Relaxed structures from a DFT study of BCl3 adsorbed on Si(100)-(2×1), with one Cl on each dimer atom

They can include metastable forms and reference structures, such as a clean host or a free molecule. Learned potentials proposed many of the starting structures, and made any amorphous part.

A slab (BCl11H16Si56), relaxed in r2SCAN+rVV10 with the first 32 atoms held:
84
Lattice="10.8715 0 0 0 10.8715 0 0 0 32" pbc="T T F"
H 0.805 0.805 5.004
H 6.24 0.804 5
H 1.913 1.913 5.004
H 7.35 1.914 5
H 3.523 3.523 5.004
H 8.958 3.522 5
H 4.63 4.63 5.004
H 10.068 4.632 5
H 0.804 6.24 5
H 6.241 6.241 5.004
H 7.348 7.348 5.004
H 1.914 7.35 5
H 3.522 8.958 5
H 8.959 8.959 5.004
H 4.632 10.068 5
H 10.066 10.066 5.004
Si 0 0 5.927
Si 5.436 0 5.927
Si 2.718 2.718 5.927
Si 8.154 2.718 5.927
Si 0 5.436 5.927
Si 5.436 5.436 5.927
Si 2.718 8.154 5.927
Si 8.154 8.154 5.927
Si 4.077 1.359 7.286
Si 9.513 1.359 7.286
Si 1.359 4.077 7.286
Si 6.795 4.077 7.286
Si 4.077 6.795 7.286
Si 9.513 6.795 7.286
Si 1.359 9.513 7.286
Si 6.795 9.513 7.286
Si 8.132 0.022 8.643
Si 5.458 2.696 8.642
Si 10.851 2.739 8.644
Si 8.176 5.413 8.643
Si 2.696 5.458 8.643
Si 0.022 8.132 8.642
Si 5.414 8.176 8.643
Si 2.739 10.851 8.644
Si 1.359 1.359 9.927
Si 4.076 4.075 9.921
Si 6.795 6.795 9.921
Si 9.515 9.514 9.921
Si 6.795 1.361 10.077
Si 9.513 4.076 10.078
Si 1.358 6.795 10.077
Si 4.076 9.514 10.077
Si -0.001 -0.001 11.249
Si 2.718 2.719 11.248
Si 5.436 5.433 11.24
Si 8.156 8.154 11.239
Si 5.435 0.003 11.473
Si 8.154 2.718 11.476
Si 0 5.436 11.475
Si 2.716 8.155 11.473
Si 9.576 1.293 12.73
Si 4.012 1.425 12.729
Si 1.425 4.013 12.73
Si 6.728 4.144 12.724
Si 4.14 6.726 12.716
Si 9.447 6.862 12.723
Si 6.864 9.45 12.716
Si 1.294 9.578 12.73
Si 2.214 0.504 13.943
Si 0.503 2.215 13.942
Si 4.934 3.223 13.941
Si 3.223 4.935 13.942
Si 7.649 5.942 13.935
Si 5.937 7.653 13.918
Si 10.367 8.656 13.941
Si 8.655 10.365 13.942
Cl 5.401 8.187 15.836
Cl 2.708 0.01 15.88
Cl 0.006 2.713 15.876
Cl 5.434 2.729 15.876
Cl 2.741 5.438 15.879
Cl 8.146 5.452 15.869
Cl 10.856 8.155 15.878
Cl 8.152 10.845 15.88
Cl 5.661 5.462 18.641
B 5.999 7.142 18.937
Cl 7.633 7.735 18.852
Cl 4.699 8.232 19.335

A slab (BCl11H16Si56), relaxed in r2SCAN+rVV10 with the first 32 atoms held:
84
Lattice="10.8715 0 0 0 10.8715 0 0 0 32" pbc="T T F"
H 0.805 0.805 5.004
H 6.24 0.804 5
H 1.913 1.913 5.004
H 7.35 1.914 5
H 3.523 3.523 5.004
H 8.958 3.522 5
H 4.63 4.63 5.004
H 10.068 4.632 5
H 0.804 6.24 5
H 6.241 6.241 5.004
H 7.348 7.348 5.004
H 1.914 7.35 5
H 3.522 8.958 5
H 8.959 8.959 5.004
H 4.632 10.068 5
H 10.066 10.066 5.004
Si 0 0 5.927
Si 5.436 0 5.927
Si 2.718 2.718 5.927
Si 8.154 2.718 5.927
Si 0 5.436 5.927
Si 5.436 5.436 5.927
Si 2.718 8.154 5.927
Si 8.154 8.154 5.927
Si 4.077 1.359 7.286
Si 9.513 1.359 7.286
Si 1.359 4.077 7.286
Si 6.795 4.077 7.286
Si 4.077 6.795 7.286
Si 9.513 6.795 7.286
Si 1.359 9.513 7.286
Si 6.795 9.513 7.286
Si 8.133 0.021 8.644
Si 5.458 2.696 8.643
Si 10.85 2.74 8.642
Si 8.176 5.414 8.643
Si 2.696 5.458 8.643
Si 0.021 8.133 8.644
Si 5.414 8.176 8.642
Si 2.74 10.85 8.643
Si 1.357 1.358 9.921
Si 4.077 4.077 9.92
Si 6.797 6.797 9.921
Si 9.513 9.513 9.926
Si 6.796 1.359 10.077
Si 9.514 4.077 10.077
Si 1.359 6.795 10.078
Si 4.077 9.512 10.077
Si 0.001 0.001 11.249
Si 2.716 2.718 11.239
Si 5.436 5.439 11.239
Si 8.153 8.153 11.249
Si 8.156 2.717 11.473
Si 0 5.436 11.476
Si 2.718 8.154 11.475
Si 5.438 10.87 11.473
Si 9.579 1.295 12.73
Si 4.009 1.423 12.716
Si 1.426 4.01 12.723
Si 6.732 4.147 12.716
Si 4.144 6.729 12.722
Si 9.447 6.859 12.73
Si 6.86 9.447 12.73
Si 1.295 9.579 12.729
Si 2.218 0.505 13.941
Si 0.507 2.216 13.942
Si 4.935 3.22 13.918
Si 3.224 4.932 13.934
Si 7.647 5.938 13.942
Si 5.938 7.649 13.941
Si 10.369 8.657 13.942
Si 8.658 10.368 13.943
Cl 5.476 2.686 15.835
Cl 2.722 0.022 15.877
Cl 0.02 2.716 15.879
Cl 2.726 5.432 15.865
Cl 8.125 5.436 15.88
Cl 5.436 8.138 15.877
Cl 10.866 8.159 15.876
Cl 8.165 10.861 15.88
Cl 2.929 2.958 18.664
Cl 4.999 5.15 18.791
B 4.569 3.471 18.938
Cl 5.782 2.3 19.377

A slab (BCl11H16Si56), relaxed in r2SCAN+rVV10 with the first 32 atoms held:
84
Lattice="10.8715 0 0 0 10.8715 0 0 0 32" pbc="T T F"
H 0.805 0.805 5.004
H 6.24 0.804 5
H 1.913 1.913 5.004
H 7.35 1.914 5
H 3.523 3.523 5.004
H 8.958 3.522 5
H 4.63 4.63 5.004
H 10.068 4.632 5
H 0.804 6.24 5
H 6.241 6.241 5.004
H 7.348 7.348 5.004
H 1.914 7.35 5
H 3.522 8.958 5
H 8.959 8.959 5.004
H 4.632 10.068 5
H 10.066 10.066 5.004
Si 0 0 5.927
Si 5.436 0 5.927
Si 2.718 2.718 5.927
Si 8.154 2.718 5.927
Si 0 5.436 5.927
Si 5.436 5.436 5.927
Si 2.718 8.154 5.927
Si 8.154 8.154 5.927
Si 4.077 1.359 7.286
Si 9.513 1.359 7.286
Si 1.359 4.077 7.286
Si 6.795 4.077 7.286
Si 4.077 6.795 7.286
Si 9.513 6.795 7.286
Si 1.359 9.513 7.286
Si 6.795 9.513 7.286
Si 8.132 0.022 8.643
Si 5.458 2.696 8.643
Si 10.85 2.74 8.644
Si 8.176 5.414 8.641
Si 2.696 5.457 8.643
Si 0.021 8.133 8.643
Si 5.414 8.176 8.643
Si 2.74 10.85 8.642
Si 1.359 1.358 9.922
Si 4.078 4.077 9.922
Si 6.797 6.795 9.921
Si 9.512 9.513 9.924
Si 6.795 1.359 10.078
Si 9.511 4.077 10.077
Si 1.359 6.795 10.076
Si 4.077 9.515 10.077
Si 0 -0.001 11.245
Si 2.72 2.716 11.242
Si 5.44 5.435 11.242
Si 8.154 8.153 11.246
Si 5.436 0 11.476
Si 8.152 2.718 11.476
Si 10.869 5.437 11.471
Si 2.717 8.156 11.471
Si 9.578 1.293 12.725
Si 4.011 1.425 12.729
Si 1.42 4.008 12.716
Si 6.728 4.142 12.729
Si 4.146 6.732 12.715
Si 9.447 6.86 12.728
Si 6.859 9.446 12.727
Si 1.292 9.577 12.727
Si 2.213 0.503 13.939
Si 0.503 2.216 13.938
Si 4.926 3.227 13.943
Si 3.216 4.937 13.917
Si 7.651 5.938 13.942
Si 5.938 7.647 13.94
Si 10.368 8.656 13.943
Si 8.656 10.369 13.94
Cl 2.701 5.477 15.838
Cl 8.155 0.002 15.872
Cl 0.01 2.727 15.869
Cl 5.399 2.754 15.889
Cl 8.15 5.44 15.877
Cl 5.437 8.139 15.876
Cl 10.861 8.159 15.879
Cl 2.711 10.867 15.871
Cl 2.604 2.508 18.583
B 2.39 4.197 18.932
Cl 0.795 4.899 18.891
Cl 3.765 5.185 19.335

A slab (BCl11H16Si56), relaxed in r2SCAN+rVV10 with the first 32 atoms held:
84
Lattice="10.8715 0 0 0 10.8715 0 0 0 32" pbc="T T F"
H 0.805 0.805 5.004
H 6.24 0.804 5
H 1.913 1.913 5.004
H 7.35 1.914 5
H 3.523 3.523 5.004
H 8.958 3.522 5
H 4.63 4.63 5.004
H 10.068 4.632 5
H 0.804 6.24 5
H 6.241 6.241 5.004
H 7.348 7.348 5.004
H 1.914 7.35 5
H 3.522 8.958 5
H 8.959 8.959 5.004
H 4.632 10.068 5
H 10.066 10.066 5.004
Si 0 0 5.927
Si 5.436 0 5.927
Si 2.718 2.718 5.927
Si 8.154 2.718 5.927
Si 0 5.436 5.927
Si 5.436 5.436 5.927
Si 2.718 8.154 5.927
Si 8.154 8.154 5.927
Si 4.077 1.359 7.286
Si 9.513 1.359 7.286
Si 1.359 4.077 7.286
Si 6.795 4.077 7.286
Si 4.077 6.795 7.286
Si 9.513 6.795 7.286
Si 1.359 9.513 7.286
Si 6.795 9.513 7.286
Si 8.132 0.022 8.643
Si 5.458 2.696 8.642
Si 10.85 2.74 8.643
Si 8.175 5.414 8.642
Si 2.696 5.457 8.643
Si 0.022 8.132 8.642
Si 5.415 8.176 8.643
Si 2.74 10.85 8.641
Si 1.359 1.357 9.921
Si 4.078 4.076 9.921
Si 6.796 6.795 9.922
Si 9.514 9.513 9.922
Si 6.795 1.36 10.078
Si 9.511 4.077 10.077
Si 1.358 6.795 10.076
Si 4.077 9.515 10.076
Si 0 0 11.245
Si 2.72 2.713 11.242
Si 5.438 5.434 11.243
Si 8.157 8.153 11.244
Si 5.436 0.003 11.474
Si 8.153 2.719 11.477
Si 10.869 5.437 11.472
Si 2.716 8.157 11.471
Si 9.579 1.294 12.726
Si 4.012 1.425 12.73
Si 1.421 4.008 12.713
Si 6.728 4.144 12.73
Si 4.143 6.734 12.716
Si 9.448 6.86 12.73
Si 6.863 9.449 12.72
Si 1.293 9.579 12.727
Si 2.214 0.503 13.942
Si 0.505 2.216 13.939
Si 4.927 3.228 13.942
Si 3.216 4.936 13.916
Si 7.646 5.944 13.941
Si 5.937 7.656 13.93
Si 10.37 8.658 13.944
Si 8.657 10.368 13.939
Cl 2.666 5.435 15.839
Cl 2.708 0.002 15.877
Cl 0.008 2.718 15.873
Cl 5.403 2.756 15.889
Cl 8.132 5.458 15.883
Cl 0 8.167 15.879
Cl 5.428 8.163 15.856
Cl 8.153 10.868 15.871
Cl 3.056 7.941 18.587
Cl 5.239 5.861 18.737
B 3.568 6.308 18.919
Cl 2.403 5.127 19.445
